Relaxed structures: FePt on amorphous SiO2

The learned potential PET-MAD made the oxide and the electrode by melting and quenching. DFT then relaxed the atoms toward forces of 0.1 eV/Å.

A periodic stack of oxide and electrode (Fe45O68Pt45Si34), relaxed in r2SCAN:
192
Lattice="10.5 0 0 0 10.5 0 0 0 26.2543" pbc="T T T"
Si 1.556 7.382 0.115
O 5.829 7.799 0.16
O 3.303 1.873 0.326
O 1.081 5.832 0.258
Si 4.357 8.536 0.318
O 8.32 8.917 0.317
O 7.616 3.248 0.541
Si 7.214 7.994 1.026
Si 2.097 2.643 1.073
O 5.792 1.424 1.153
O 1.154 8.368 1.34
O 8.006 6.645 1.537
Si 7.122 2.162 1.71
O 1.127 1.649 1.89
O 4.02 8.717 1.878
O 8.23 1.026 2.1
O 2.718 3.722 2.124
O 6.689 8.72 2.36
Si 0.892 8.936 2.862
O 9.822 9.451 2.851
Si 5.184 8.862 2.952
O 6.701 2.848 3.131
Si 8.3 6.277 3.085
Si 8.902 0.216 3.369
Si 1.067 1.28 3.47
O 1.68 10.25 3.46
O 9.486 5.201 3.575
O 5.185 10.305 3.647
Si 2.838 3.699 3.751
O 6.916 5.797 3.784
O 1.453 7.692 3.761
O 4.911 7.649 3.948
O 10.034 1.216 4.016
O 8.945 7.408 4.131
O 4.333 3.302 4.195
O 1.87 2.465 4.256
O 2.502 5.199 4.303
Si 5.849 2.874 4.527
O 7.742 10.326 4.468
Si 2.017 6.651 4.878
Si 6.167 10.438 4.945
Si 9.638 6.149 4.965
O 5.93 1.48 5.381
Si 6.879 5.516 5.4
O 6.463 3.97 5.553
Si 4.845 7.726 5.555
O 0.586 6.294 5.662
O 3.226 7.356 5.766
O 5.576 9.198 5.9
O 8.418 5.715 5.989
O 5.799 6.517 6.087
Pt 10.398 1.104 7.987
Pt 3.274 3.292 8.136
Pt 3.13 0.445 8.283
Pt 5.369 1.825 8.352
Pt 7.095 3.723 8.441
Pt 3.798 5.918 8.514
Pt 8.142 6.154 8.582
Pt 1.209 9.16 8.586
Pt 0.27 5.654 8.675
Pt 7.824 1.119 8.833
Fe 9.48 3.41 8.891
Fe 3.521 8.429 8.884
Fe 1.072 2.93 9.1
Pt 5.868 7.495 9.302
Fe 9.721 8.04 9.266
Fe 7.783 9.054 9.675
Pt 5.395 10.085 9.725
Fe 2.096 6.99 9.818
Fe 1.369 0.751 9.924
Fe 2.35 4.627 9.97
Fe 9.675 10.45 9.965
Fe 3.824 1.927 10.194
Pt 5.659 5.087 10.264
Fe 8.141 4.59 10.499
Fe 0.044 4.307 10.706
Fe 10.38 6.805 10.875
Fe 8.001 6.954 10.862
Pt 8.924 2.289 11.079
Pt 6.107 2.518 11.153
Fe 7.553 0.167 11.273
Pt 4.034 8.273 11.307
Pt 1.266 8.744 11.311
Fe 3.893 3.907 11.407
Pt 1.731 2.659 11.506
Fe 6.525 8.535 11.608
Fe 9.237 8.827 11.556
Pt 2.98 0.158 11.758
Pt 1.75 5.729 12.124
Fe 5.483 0.245 12.168
Pt 0.123 0.518 12.22
Fe 6.609 5.959 12.421
Fe 4.316 6.064 12.351
Pt 9.302 5.487 12.591
Fe 4.174 2.068 12.784
Fe 8.048 7.69 13.144
Pt 7.666 3.59 13.175
Fe 0.078 7.571 13.169
Fe 8.531 1.137 13.335
Fe 5.303 4.134 13.263
Pt 10.393 3.165 13.501
Fe 7.142 9.835 13.48
Pt 2.818 3.89 13.747
Pt 2.823 7.596 13.744
Fe 2.147 1.417 13.775
Fe 1.474 9.691 13.824
Pt 5.637 7.784 13.937
Fe 9.511 9.422 13.944
Pt 6.125 1.603 14.213
Pt 4.021 10.149 14.26
Fe 6.758 5.501 14.64
Fe 4.361 5.714 14.662
Fe 10.388 0.957 14.762
Pt 1.122 5.585 14.847
Pt 9.098 6.599 15.001
Fe 3.679 2.111 15.332
Fe 8.389 2.435 15.268
Fe 8.249 0.189 15.428
Fe 5.328 3.836 15.532
Fe 1.298 2.714 15.553
Pt 0.768 8.253 15.659
Fe 1.925 0.391 15.779
Fe 9.653 4.288 15.825
Fe 3.051 4.28 16.189
Pt 4.091 8.073 16.249
Fe 8.851 8.691 16.348
Pt 6.438 9.26 16.267
Fe 6.608 1.515 16.612
Fe 10.378 10.354 16.685
Pt 7.323 3.992 16.861
Pt 7.237 6.717 16.854
Pt 4.29 0.268 16.997
Fe 0.988 4.327 17.195
Pt 4.822 5.692 17.165
Pt 9.946 2.266 17.258
Pt 2.147 6.506 17.299
Pt 9.943 6.292 17.419
Pt 4.775 2.838 17.624
Pt 2.181 2.142 17.698
Pt 2.047 9.333 17.671
Pt 8.213 0.198 17.838
O 2.634 9.539 20.039
O 2.61 1.934 20.225
O 3.929 4.413 20.246
O 7.168 0.274 20.299
O 4.346 7.161 20.37
O 9.243 8.944 20.466
Si 2.239 0.463 20.827
O 5.094 2.128 20.762
Si 3.857 8.674 20.765
O 4.925 9.91 20.805
Si 3.698 2.956 20.944
O 0.639 0.396 20.964
Si 5.819 0.742 21.115
Si 4.237 5.724 21.189
Si 7.907 9.603 21.173
Si 10.178 9.763 21.569
O 6.833 8.575 21.831
O 5.54 5.261 22.119
O 2.963 5.798 22.21
O 3.021 0.467 22.275
O 3.279 8.421 22.263
O 8.847 10.397 22.288
O 3.166 3.245 22.467
O 6.387 0.986 22.627
O 0.48 8.856 22.628
Si 3.423 9.698 23.24
Si 2.89 4.621 23.335
Si 6.247 8.479 23.366
O 5.01 9.549 23.655
Si 5.602 5.485 23.773
O 5.578 7.096 23.782
Si 6.725 1.497 24.125
O 7.723 2.772 24.138
O 1.472 4.69 24.11
O 7.636 8.617 24.17
Si 0.733 9.127 24.207
O 4.191 4.853 24.321
O 2.24 9.758 24.359
O 6.842 5.015 24.741
O 9.981 9.976 24.804
O 5.299 1.781 24.86
O 0.743 7.752 25.017
O 7.513 0.464 25.091
Si 8.422 9.646 25.134
Si 7.941 3.9 25.298
O 9.479 4.499 25.291
Si 0.613 4.616 25.512
O 3.154 7.599 26.019
O 4.452 10.071 26.067
Si 4.705 1.164 26.248
O 1.13 3.276 26.218

A periodic stack of oxide and electrode (Fe45O68Pt45Si34), relaxed in r2SCAN:
192
Lattice="10.5 0 0 0 10.5 0 0 0 26.8813" pbc="T T T"
O 3.799 10.189 0.104
O 1.495 5.565 0.152
O 2.898 3.328 0.558
O 5.469 8.245 0.865
Si 6.886 7.495 1.01
O 10.265 7.32 1.204
Si 4.457 9.408 1.335
O 8.024 8.573 1.371
Si 0.686 6.024 1.489
O 1.808 1.129 1.774
O 10.285 4.736 1.932
O 10.167 9.916 1.938
Si 2.658 2.524 1.965
O 3.209 8.625 2.013
Si 9.477 8.457 2.066
O 5.254 0.01 2.202
O 6.768 6.349 2.181
Si 0.474 0.652 2.607
O 10.105 2.05 2.727
O 4.038 2.222 2.712
O 1.693 6.514 2.672
O 4.25 6.325 2.937
O 1.788 3.465 2.953
Si 0.17 3.563 3.002
Si 3.007 7.375 3.023
Si 4.895 1.033 3.403
Si 5.746 6.707 3.392
O 9.289 7.932 3.593
O 5.903 8.344 3.679
O 0.926 0.047 4.043
O 6.176 1.767 4.052
O 10.221 4.104 4.433
O 4.041 0.163 4.479
O 2.981 8.065 4.481
O 7.603 3.968 4.91
O 6.034 6.397 4.988
Si 9.147 7.809 5.212
Si 7.017 2.445 5.266
Si 6.168 8.042 5.291
Si 3.576 9.345 5.306
Si 9.039 4.56 5.424
O 8.378 1.547 5.451
O 9.168 6.191 5.601
Si 0.774 10.143 5.611
O 7.687 8.377 5.725
O 10.295 8.823 5.795
O 4.94 8.781 6.076
O 2.275 9.795 6.182
O 0.256 1.015 6.316
O 6.17 2.443 6.623
Si 9.374 1.8 6.721
O 9.394 3.587 6.759
Fe 6.506 2.447 8.399
Fe 8.47 3.739 8.611
Pt 6.106 4.948 8.697
Pt 8.835 1.201 8.83
Pt 3.215 5.435 8.771
Pt 2.894 2.838 8.939
Pt 2.311 8.065 8.964
Pt 0.518 4.424 9.112
Pt 4.919 7.529 9.105
Pt 6.683 9.778 9.111
Pt 10.127 7.364 9.193
Pt 7.514 7.202 9.345
Pt 0.19 9.968 9.383
Fe 4.95 1.591 9.608
Pt 2.896 0.1 9.773
Fe 8.804 5.259 10.263
Fe 7.05 1.261 10.443
Pt 0.925 1.876 10.43
Fe 4.732 3.809 10.436
Fe 7.091 3.539 10.489
Fe 1.45 6.31 10.451
Fe 9.31 3.053 10.646
Fe 8.79 8.885 10.774
Fe 3.837 6.234 10.982
Fe 2.531 4.351 11.089
Fe 6.144 8.415 11.098
Fe 5.055 10.381 11.102
Fe 3.322 2.098 11.244
Fe 3.684 8.601 11.167
Fe 9.449 0.652 11.364
Pt 6.408 5.731 11.445
Pt 1.207 8.698 11.427
Fe 0.294 4.562 11.537
Fe 5.533 2.131 11.809
Pt 9.836 6.78 12.043
Fe 7.972 2.197 12.314
Pt 7.298 10.223 12.4
Fe 8.7 4.424 12.498
Fe 4.194 4.675 12.657
Fe 10.21 2.639 12.757
Pt 2.078 6.372 12.803
Pt 1.098 0.505 12.869
Fe 9.618 9.155 12.876
Pt 4.779 7.209 13.01
Pt 7.519 7.604 13.127
Pt 3.965 0.752 13.232
Pt 2.164 3.087 13.219
Pt 6.404 3.769 13.37
Fe 9.225 0.81 13.79
Pt 2.72 8.926 13.766
Pt 0.145 4.917 14.25
Pt 5.644 9.35 14.378
Pt 6.837 1.347 14.643
Fe 8.706 3.048 14.597
Fe 9.798 7.417 14.595
Pt 8.115 5.532 14.749
Pt 4.296 2.799 14.943
Fe 8.21 9.315 14.911
Pt 2.817 5.134 14.986
Pt 5.429 5.475 15.042
Fe 2.327 0.652 15.132
Pt 0.232 9.631 15.08
Pt 0.511 2.331 15.27
Fe 1.357 7.336 15.288
Fe 3.889 7.457 15.387
Fe 6.816 7.572 15.755
Fe 4.427 0.334 15.939
Fe 6.801 3.541 15.871
Fe 9.036 0.844 16.041
Fe 2.625 9.156 16.334
Fe 6.838 10.357 16.645
Fe 8.909 7.991 16.691
Fe 4.955 8.79 16.725
Fe 8.869 3.939 16.811
Fe 1.451 4.087 16.83
Pt 10.347 6.002 16.933
Fe 5.593 2.004 16.953
Fe 7.824 6.056 17.19
Pt 0.849 0.422 17.344
Pt 3.024 1.811 17.26
Fe 0.626 8.382 17.284
Pt 3.903 4.221 17.368
Pt 2.448 6.55 17.358
Pt 5.196 6.458 17.549
Fe 0.064 2.82 17.667
Pt 7.888 1.865 17.908
Pt 6.504 4.172 18.141
Pt 6.915 8.356 18.15
Pt 9.042 9.949 18.066
Pt 4.969 0.045 18.363
O 0.262 2.82 19.617
O 2.582 1.8 20.491
O 5 0.47 20.628
O 6.172 5.201 20.59
Si 0.99 1.726 20.698
O 0.448 0.219 20.818
O 0.167 7.957 20.778
Si 10.27 3.796 20.901
O 8.666 3.855 20.9
O 0.356 5.288 21.124
Si 4.014 1.716 21.189
O 4.798 3.093 21.248
O 8.492 6.391 21.343
Si 7.634 5.026 21.352
Si 10.094 6.654 21.571
Si 0.301 9.34 21.656
O 0.489 2.724 21.913
Si 5.405 4.443 21.872
Si 4.955 10.267 22.146
O 4.22 8.834 22.2
O 9.414 9.34 22.533
O 3.92 0.973 22.646
O 1.614 9.169 22.594
O 6.848 4.422 22.689
O 4.254 5.086 22.774
O 6.332 10.329 22.974
O 10.228 6.996 23.181
Si 2.972 8.609 23.255
O 2.873 7.057 23.681
Si 9.271 8.215 23.733
O 7.83 7.507 23.949
O 0.067 1.104 24.077
Si 3.932 5.913 24.139
O 5.323 6.62 24.598
O 3.361 9.446 24.561
Si 6.478 10.49 24.606
O 7.952 0.59 24.948
Si 6.63 7.461 25.05
O 9.693 9.123 25.029
Si 9.55 0.266 25.103
O 5.191 0.844 25.119
O 3.274 4.919 25.246
O 6.28 9.028 25.261
O 2.482 1.247 25.371
Si 0.943 1.731 25.357
Si 3.713 0.216 25.491
O 1.076 3.344 25.56
Si 2.198 4.289 26.315
O 10.354 0.962 26.382
O 7.176 6.833 26.438

A periodic stack of oxide and electrode (Fe45O68Pt45Si34), relaxed in r2SCAN:
192
Lattice="10.5 0 0 0 10.5 0 0 0 27.3899" pbc="T T T"
O 0.146 2.028 0.095
Si 0.908 9.47 0.186
O 0.894 5.414 0.538
Si 10.243 6.565 0.546
O 0.428 8.017 0.641
O 3.329 4.456 0.999
Si 3.444 2.819 1.1
O 5.894 8.387 1.08
O 0.967 10.457 1.462
Si 0.685 1.556 1.569
O 2.088 2.311 1.832
O 9.193 6.509 1.763
O 4.717 2.216 1.891
O 6.52 0.226 2.277
Si 6.327 9.102 2.471
O 10.054 1.846 2.692
Si 5.707 1.482 2.948
O 7.76 8.436 2.982
Si 8.842 7.198 3.187
O 4.983 8.923 3.411
O 6.62 2.651 3.61
O 10.322 7.369 3.948
O 8.064 6.099 4.073
O 2.574 0.005 4.162
O 4.954 0.807 4.224
Si 9.905 2.377 4.228
O 9.738 3.995 4.179
Si 4.099 9.916 4.387
O 3.993 4.053 4.751
O 0.805 1.97 4.909
Si 8.841 5.056 5.033
O 8.552 1.865 5.055
O 1.733 5.423 5.087
Si 7.152 2.759 5.153
Si 0.623 6.664 5.235
Si 1.927 0.901 5.402
O 7.652 4.203 5.718
Si 3.221 5.162 5.708
O 3.955 9.133 5.795
O 1.518 7.802 5.942
O 3.188 1.752 6.038
Si 4.25 2.95 5.972
O 9.864 5.902 5.988
O 5.818 2.508 6.105
O 3.831 6.592 6.096
O 1.243 10.451 6.465
Si 3.055 7.989 6.575
O 3.637 4.128 7.047
Pt 0.971 10.226 8.399
Pt 8.206 1.967 8.792
Pt 2.95 8.476 8.815
Pt 8.512 4.548 8.892
Fe 4.028 4.376 9.048
Pt 6.172 5.814 9.22
Pt 1.933 6.123 9.287
Fe 6.182 3.301 9.547
Pt 8.058 9.186 9.517
Fe 10.359 3.014 9.642
Pt 5.571 8.521 9.644
Pt 6.08 0.739 9.663
Fe 1.999 1.489 9.686
Pt 0.025 8.132 9.935
Fe 9.809 0.521 10.001
Fe 8.396 6.729 10.139
Fe 10.294 5.538 10.18
Fe 4.079 6.636 10.272
Fe 4.191 2.465 10.36
Pt 2.035 3.782 10.446
Pt 3.78 10.344 10.499
Fe 1.283 10.157 10.893
Fe 5.051 4.621 11.138
Fe 7.579 4.59 11.146
Fe 8.763 2.373 11.174
Fe 7.819 0.32 11.369
Fe 0.628 1.887 11.436
Fe 2.168 7.968 11.374
Pt 6.373 6.804 11.725
Fe 10.21 4.097 11.791
Pt 6.296 2.417 11.942
Fe 2.733 1.51 11.983
Pt 8.721 8.45 12.021
Fe 4.276 8.128 12.076
Fe 9.888 0.143 12.235
Pt 2.904 5.528 12.177
Pt 5.676 10.147 12.391
Pt 0.414 6.491 12.506
Fe 3.95 3.376 12.712
Fe 0.659 8.977 12.839
Fe 2.746 9.811 12.802
Fe 1.672 3.372 13.117
Fe 8.268 3.682 13.121
Pt 8.374 6.063 13.328
Fe 6.24 4.576 13.388
Pt 9.938 2.106 13.58
Fe 2.463 7.538 13.644
Pt 7.983 0.137 13.874
Pt 4.754 6.47 13.869
Pt 4.261 1.164 14.04
Fe 1.689 1.032 14.085
Pt 6.758 8.349 14.101
Pt 10.421 4.651 14.515
Pt 9.625 8.174 14.577
Pt 6.809 2.319 14.668
Fe 2.754 5.004 14.714
Fe 10.283 0.027 14.835
Fe 4.722 3.624 14.791
Pt 4.197 9.002 14.839
Fe 1.62 9.23 14.933
Fe 2.587 2.794 15.292
Fe 7.865 4.486 15.361
Pt 1.142 6.758 15.723
Fe 7.805 6.754 15.707
Fe 6.053 0.131 15.824
Fe 5.832 5.516 15.848
Fe 2.922 0.29 16.067
Pt 0.22 2.326 16.076
Fe 3.701 6.711 16.098
Fe 5.78 7.724 16.267
Fe 4.697 1.877 16.361
Fe 1.478 4.41 16.593
Pt 8.603 0.527 16.696
Fe 3.815 4.272 16.71
Fe 6.174 3.576 16.778
Pt 9.466 5.515 17.035
Pt 9.174 8.489 17.124
Pt 0.678 10.423 17.138
Pt 8.511 3.071 17.245
Pt 2.554 8.609 17.311
Pt 2.325 2.153 17.677
Pt 6.829 9.411 17.827
Fe 6.566 1.4 17.878
Pt 4.385 0.02 18.123
Pt 7.329 6.772 18.08
Pt 2.826 5.947 18.245
Pt 0.551 7.11 18.324
Pt 5.314 5.206 18.523
Pt 4.822 7.814 18.465
Pt 4.682 2.707 18.695
O 7.424 1.303 19.889
O 9.803 2.515 20.326
O 9.96 10.312 20.496
Si 8.994 1.129 20.576
O 10.448 7.586 20.814
O 0.517 4.87 21.039
Si 6.72 1.189 21.448
O 5.794 10.357 21.423
Si 10.219 3.523 21.529
Si 10.222 9.059 21.54
Si 0.54 6.345 21.74
O 8.255 1.114 22.04
O 2.018 6.815 22.226
O 5.946 2.246 22.428
O 8.929 4.058 22.395
O 3.766 8.805 22.416
O 8.843 8.95 22.362
O 1.069 9.228 22.476
O 0.596 2.615 22.564
Si 5.111 9.636 22.732
Si 2.327 8.253 22.942
O 10.087 6.271 23.059
O 6.318 8.696 23.307
O 4.692 0.36 23.729
Si 9.318 4.982 23.691
Si 7.893 9.012 23.655
Si 5.299 1.874 23.902
Si 0.486 2.665 24.188
O 4.259 3.002 24.39
O 7.921 10.455 24.356
O 10.409 4.143 24.56
O 8.061 5.438 24.595
O 2.418 8.053 24.554
O 8.504 7.987 24.715
O 1.894 2.263 24.83
O 9.992 1.6 24.854
O 6.316 1.775 25.155
Si 3.111 3.023 25.541
Si 8.163 6.712 25.617
Si 7.236 0.564 25.685
O 2.572 4.5 25.911
O 4.616 8.335 26.01
Si 3.036 8.111 26.062
Si 9.855 1.128 26.391
O 6.829 7.075 26.439
O 6.565 9.836 26.459
O 10.362 10.093 26.507
O 9.41 6.399 26.572
O 8.284 1.207 26.721
O 3.542 2.3 26.933
Si 5.978 8.398 26.861
O 2.351 9.338 26.86
O 2.853 6.785 26.963
Si 2.404 5.29 27.325

A periodic stack of oxide and electrode (Fe45O68Pt45Si34), relaxed in r2SCAN:
192
Lattice="10.5 0 0 0 10.5 0 0 0 26.5019" pbc="T T T"
O 3.288 8.195 0.045
Si 7.523 3.492 0.417
O 6.241 4.486 0.38
O 0.345 2.34 0.73
Si 4.69 4.889 0.668
O 2.871 1.536 0.873
O 8.892 4.221 0.889
O 8.896 9.008 1.297
O 7.31 2.251 1.442
O 0.907 4.82 1.423
Si 10.278 3.656 1.495
O 4.494 6.265 1.513
Si 3.496 7.536 1.516
O 4.102 3.739 1.633
Si 3.706 2.244 2.045
O 2.061 7.106 2.117
O 5.038 1.352 2.256
O 9.911 6.795 2.261
Si 0.864 6.093 2.429
O 4.127 8.703 2.433
Si 9.315 8.238 2.649
Si 6.527 1.743 2.755
O 10.019 3.402 3.092
O 2.739 2.356 3.338
O 7.379 0.574 3.539
O 10.484 8.914 3.54
O 7.966 8.204 3.556
O 6.327 2.93 3.859
O 0.915 5.496 3.945
O 7.233 5.69 3.863
O 0.628 0.824 4.035
Si 4.409 8.876 3.994
Si 0.062 4.194 4.413
Si 7.008 7.232 4.382
O 4.856 10.379 4.391
Si 1.761 1.883 4.517
O 5.512 7.779 4.457
O 3.038 8.747 4.847
Si 0.116 9.965 4.756
Si 7.817 0.411 5.125
O 1.037 3.167 5.2
O 9.31 4.674 5.333
Si 7.813 5.244 5.345
O 9.161 10.129 5.391
Si 6.535 2.768 5.46
O 2.627 1.035 5.577
O 7.91 1.932 5.688
Si 5.192 0.277 5.948
O 7.588 6.8 5.914
Si 2.649 9.93 5.921
O 1.064 9.575 6.036
O 5.305 1.9 6.081
O 6.764 4.241 6.065
O 6.695 10.161 6.052
O 4.033 10.046 6.848
Pt 6.619 6.746 8.167
Pt 1.095 1.775 8.73
Pt 5.882 3.963 8.838
Pt 1.193 4.648 8.871
Pt 7.26 1.401 9.197
Pt 2.163 7.141 9.175
Pt 6.283 9.382 9.197
Pt 3.333 2.997 9.306
Pt 9.995 7.153 9.266
Fe 4.74 0.958 9.364
Pt 9.469 3.111 9.401
Fe 4.603 7.258 9.383
Fe 8.166 5.312 9.489
Pt 3.533 9.388 9.695
Pt 0.888 9.623 9.706
Fe 3.886 5.305 9.792
Pt 8.785 9.802 10.02
Fe 7.764 7.446 10.207
Fe 6.082 5.834 10.417
Fe 2.399 1.048 10.704
Fe 5.452 2.412 10.713
Fe 7.375 3.485 10.692
Fe 0.005 1.173 10.798
Fe 10.219 5.168 10.801
Fe 1.296 3.287 11.023
Fe 2.043 5.503 11.144
Fe 0.778 7.356 11.358
Fe 3.242 7.468 11.454
Pt 5.681 8.158 11.482
Pt 4.798 0.208 11.844
Pt 7.367 1.195 11.844
Pt 7.961 5.455 11.987
Pt 3.597 2.647 12.227
Pt 9.499 3.161 12.165
Pt 2.145 9.551 12.153
Pt 4.345 5.423 12.308
Pt 8.66 8.066 12.343
Pt 9.581 0.022 12.786
Pt 6.125 3.566 12.963
Pt 1.135 1.72 13.063
Pt 10.236 5.934 13.235
Fe 0.395 8.3 13.339
Pt 1.975 4.393 13.416
Fe 4.271 8.717 13.491
Pt 6.762 9.586 13.603
Pt 6.462 6.851 13.697
Pt 2.553 6.987 13.935
Pt 3.346 0.48 14.119
Fe 5.797 1.306 14.193
Pt 8.088 2.188 14.23
Fe 8.002 4.787 14.377
Fe 1.083 10.034 14.501
Fe 5.012 5.109 14.747
Pt 10.281 3.556 14.79
Pt 3.953 2.898 14.987
Pt 9.17 9.094 15.047
Fe 10.094 1.076 15.12
Fe 0.866 5.79 15.392
Fe 8.912 6.644 15.431
Fe 4.695 7.404 15.351
Fe 5.14 9.87 15.537
Fe 6.434 3.491 15.625
Fe 2.941 8.944 15.605
Fe 7.333 0.372 15.7
Fe 2.928 5.062 15.746
Fe 0.796 8.005 15.687
Fe 1.645 2.053 15.775
Fe 6.856 8.253 15.822
Fe 6.78 5.834 16.011
Fe 3.32 0.706 16.539
Fe 5.454 1.524 16.493
Fe 0.879 0.018 16.735
Pt 8.743 4.443 16.872
Fe 4.606 5.821 16.992
Fe 10.16 2.096 17.094
Fe 10.29 6.445 17.23
Pt 1.057 4.165 17.299
Fe 8.628 7.938 17.308
Pt 2.296 6.952 17.366
Fe 4.555 8.249 17.368
Pt 7.603 2.081 17.554
Pt 3.698 3.457 17.628
Pt 9.069 10.396 17.553
Fe 6.182 4.458 17.687
Fe 0.305 8.592 17.8
Pt 6.453 9.895 17.834
Fe 1.846 1.563 18.068
Pt 6.543 7.077 18.111
Pt 2.591 9.517 18.226
Pt 4.424 0.963 18.636
O 6.468 4.595 19.438
Si 3.22 3.289 19.847
O 2.014 1.95 20.079
O 2.024 4.227 20.611
O 9.954 2.936 20.721
O 4.556 3.236 20.829
Si 6.102 3.787 20.754
O 7.212 2.574 20.865
Si 1.059 2.957 21.01
O 8.958 0.559 21.247
O 10.288 8.612 21.229
Si 8.671 2.158 21.414
O 8.439 6.468 21.63
O 6.28 4.858 21.98
Si 9.684 9.911 22.1
Si 9.472 7.561 22.223
O 1.222 2.57 22.577
Si 7.34 5.834 22.681
O 8.613 2.459 22.996
O 8.722 8.867 22.953
O 0.223 0.074 23.161
O 10.382 6.758 23.303
O 6.729 7.146 23.396
O 2.248 4.686 23.574
O 8.086 4.971 23.819
Si 1.284 3.438 23.928
Si 8.709 3.532 24.185
O 3.34 6.967 24.164
O 5.023 9.004 24.404
O 10.287 3.775 24.454
O 1.107 8.598 24.646
Si 6.347 8.027 24.68
Si 0.474 10.076 24.689
Si 2.713 5.618 24.793
Si 0.343 7.18 24.806
O 2.031 2.834 25.219
Si 4.136 7.892 25.212
O 7.873 2.939 25.436
O 1.318 6.102 25.496
O 9.591 10.085 25.518
O 1.461 0.449 25.571
O 7.39 8.819 25.576
O 5.488 7.048 25.676
O 3.743 4.956 25.846
O 9.578 7.425 25.783
Si 8.862 8.826 26.195
Si 1.642 1.808 26.392
